Relaxed structures from a DFT study of BF adsorbed on Ru(0001)

They can include metastable forms and reference structures, such as a clean host or a free molecule. Learned potentials proposed many of the starting structures, and made any amorphous part.

A slab (BFRu64), relaxed in rev-vdW-DF2 with the first 32 atoms held:
66
Lattice="10.8425 0 0 -5.4212 9.3898 0 0 0 22.5" pbc="T T F"
Ru 0 1.565 6
Ru 2.711 1.565 6
Ru 5.421 1.565 6
Ru 8.132 1.565 6
Ru -1.355 3.912 6
Ru 1.355 3.912 6
Ru 4.066 3.912 6
Ru 6.777 3.912 6
Ru -2.711 6.26 6
Ru 0 6.26 6
Ru 2.711 6.26 6
Ru 5.421 6.26 6
Ru -4.066 8.607 6
Ru -1.355 8.607 6
Ru 1.355 8.607 6
Ru 4.066 8.607 6
Ru 1.355 0.783 8.138
Ru 4.066 0.783 8.138
Ru 6.777 0.783 8.138
Ru 9.487 0.783 8.138
Ru 0 3.13 8.138
Ru 2.711 3.13 8.138
Ru 5.421 3.13 8.138
Ru 8.132 3.13 8.138
Ru -1.355 5.477 8.138
Ru 1.355 5.477 8.138
Ru 4.066 5.477 8.138
Ru 6.777 5.477 8.138
Ru -2.711 7.825 8.138
Ru 0 7.825 8.138
Ru 2.711 7.825 8.138
Ru 5.421 7.825 8.138
Ru 0.007 1.559 10.268
Ru 2.719 1.56 10.265
Ru 5.428 1.554 10.274
Ru 8.139 1.559 10.266
Ru -1.35 3.909 10.266
Ru 1.363 3.91 10.268
Ru 4.078 3.908 10.262
Ru 6.776 3.906 10.262
Ru -2.705 6.263 10.262
Ru 0.009 6.257 10.266
Ru 2.72 6.26 10.26
Ru 5.428 6.256 10.285
Ru -4.056 8.599 10.263
Ru -1.342 8.607 10.274
Ru 1.356 8.607 10.275
Ru 4.071 8.599 10.261
Ru 1.356 0.772 12.329
Ru 4.064 0.783 12.332
Ru 6.787 0.785 12.333
Ru 9.493 0.771 12.33
Ru 0.001 3.13 12.327
Ru 2.72 3.135 12.329
Ru 5.424 3.11 12.333
Ru 8.129 3.138 12.329
Ru -1.364 5.476 12.329
Ru 1.369 5.478 12.33
Ru -2.692 7.832 12.333
Ru 0.003 7.815 12.333
Ru 2.702 7.83 12.332
Ru 4.021 5.449 12.385
Ru 6.826 5.449 12.382
Ru 5.424 7.879 12.384
B 5.435 6.251 13.812
F 5.424 6.26 15.133

A slab (BFRu64), relaxed in rev-vdW-DF2 with the first 32 atoms held:
66
Lattice="10.8425 0 0 -5.4212 9.3898 0 0 0 22.5" pbc="T T F"
Ru 0 1.565 6
Ru 2.711 1.565 6
Ru 5.421 1.565 6
Ru 8.132 1.565 6
Ru -1.355 3.912 6
Ru 1.355 3.912 6
Ru 4.066 3.912 6
Ru 6.777 3.912 6
Ru -2.711 6.26 6
Ru 0 6.26 6
Ru 2.711 6.26 6
Ru 5.421 6.26 6
Ru -4.066 8.607 6
Ru -1.355 8.607 6
Ru 1.355 8.607 6
Ru 4.066 8.607 6
Ru 1.355 0.783 8.138
Ru 4.066 0.783 8.138
Ru 6.777 0.783 8.138
Ru 9.487 0.783 8.138
Ru 0 3.13 8.138
Ru 2.711 3.13 8.138
Ru 5.421 3.13 8.138
Ru 8.132 3.13 8.138
Ru -1.355 5.477 8.138
Ru 1.355 5.477 8.138
Ru 4.066 5.477 8.138
Ru 6.777 5.477 8.138
Ru -2.711 7.825 8.138
Ru 0 7.825 8.138
Ru 2.711 7.825 8.138
Ru 5.421 7.825 8.138
Ru 0.005 1.554 10.24
Ru -2.711 6.261 10.24
Ru 2.722 6.261 10.241
Ru 2.716 1.558 10.267
Ru 5.426 1.562 10.267
Ru 8.14 1.56 10.267
Ru -1.345 3.911 10.276
Ru 1.357 3.912 10.274
Ru 4.074 3.912 10.267
Ru 6.782 3.911 10.266
Ru 0.006 6.252 10.276
Ru 5.43 6.257 10.276
Ru -4.059 8.602 10.275
Ru -1.351 8.604 10.266
Ru 1.364 8.602 10.267
Ru 4.073 8.603 10.271
Ru 1.361 0.789 12.327
Ru 4.065 0.782 12.328
Ru 6.778 0.782 12.326
Ru 9.487 0.786 12.329
Ru 2.723 3.123 12.332
Ru 5.422 3.131 12.328
Ru 8.126 3.123 12.333
Ru 4.063 5.47 12.328
Ru 6.782 5.468 12.329
Ru -2.7 7.825 12.329
Ru 0.003 7.834 12.333
Ru 2.708 7.823 12.329
Ru 5.423 7.824 12.332
Ru 0.004 3.112 12.387
Ru -1.367 5.485 12.382
Ru 1.372 5.484 12.386
B 0.007 4.687 13.876
F 0.005 4.691 15.191
